Computed properties of Cs2TeAt6 (I4/mmm)

This crystal was modelled from Rb2TeAt6 (I4/m; itself a constructed crystal) by replacing Rb by Cs.

Method
VASP relaxed the cell in HSE06, with PBE PAW potentials (Te_GW, Cs_sv, At), a 450 eV cutoff, Gaussian smearing of 0.02 eV, 25% exact exchange screened at 0.2 1/Å, and energies, forces and stresses corrected to twice the k-points along each axis by r2SCAN's change. A copy was also relaxed with r2SCAN (VASP) and the machine-learned potential PET-MAD-S 1.6.

Computing times, on virtual CPUs of a shared Intel Xeon server
Method | k-points | One run
HSE06 (VASP) | 2×2×2 | 6.2 min on 2 CPUs
r2SCAN (VASP) | 5×5×5 | 5 min on 2 CPUs
OFR2 (VASP) | 5×5×5 | 6.4 min on 1 CPU
r2SCAN+rVV10 (VASP) | 5×5×5 | 17 min on 1 CPU
DD-RSH-CAM (VASP) | 3×3×3 | 4.5 min on 16 CPUs
PET-MAD-S 1.6 | n/a | under 1 s on 1 CPU
One run is the wall time to compute the 9-atom cell from scratch, at fixed geometry with those k-points, plus any analysis of its bands, orbitals and charges, which differs between methods. One run of DD-RSH-CAM (VASP) leaves out the run for its permittivity. Semilocal runs correct the energies, forces and stresses of HSE06 (VASP) for a coarse k-mesh, and a single run's time leaves them out.

To within 0.02 Å, the relaxed crystal has the higher symmetry Fm-3m. In a test of crystals so near a higher symmetry, about one in twenty had stopped over 1 meV per atom short of its minimum. Spin-orbit coupling is left out of the properties listed below, though the crystal holds Te. Spin-orbit coupling splits the 6p bands of At by 2 eV or more, so the gaps, masses and densities of states of a method without it are rough. The HSE06 k-mesh is coarse, which can put its gap about 0.05 eV off.

Structure
{"space_group": "I4/mmm (No. 139)", "abc_angstrom": [8.623, 8.623, 12.205], "angles": [90, 90, 90], "sites": [["Cs", "4d", 0, 0.5, 0.25], ["Te", "2a", 0, 0, 0], ["At", "4e", 0, 0, 0.2484], ["At", "8h", 0.2487, 0.2487, 0]]}

Properties
Property | HSE06 | r2SCAN | PET-MAD-S 1.6
Band gap (eV) | 1.48 | 0.90 | n/a
Formation energy (eV/atom) | −1.133 | −1.089 | −1.011
Volume per atom (Å³) | 50.42 | 49.92 | 52.47
Bulk modulus (GPa) | n/a | n/a | 7

In HSE06 the gap is indirect; the valence edge is mainly At p; the conduction edge is mainly Te p and At p. PBEsol in the program VASP disagrees on the band gap, giving 0.42 eV.

Stability
At 0 K, PET-MAD-S 1.6 finds no imaginary vibration in a supercell of 72 atoms.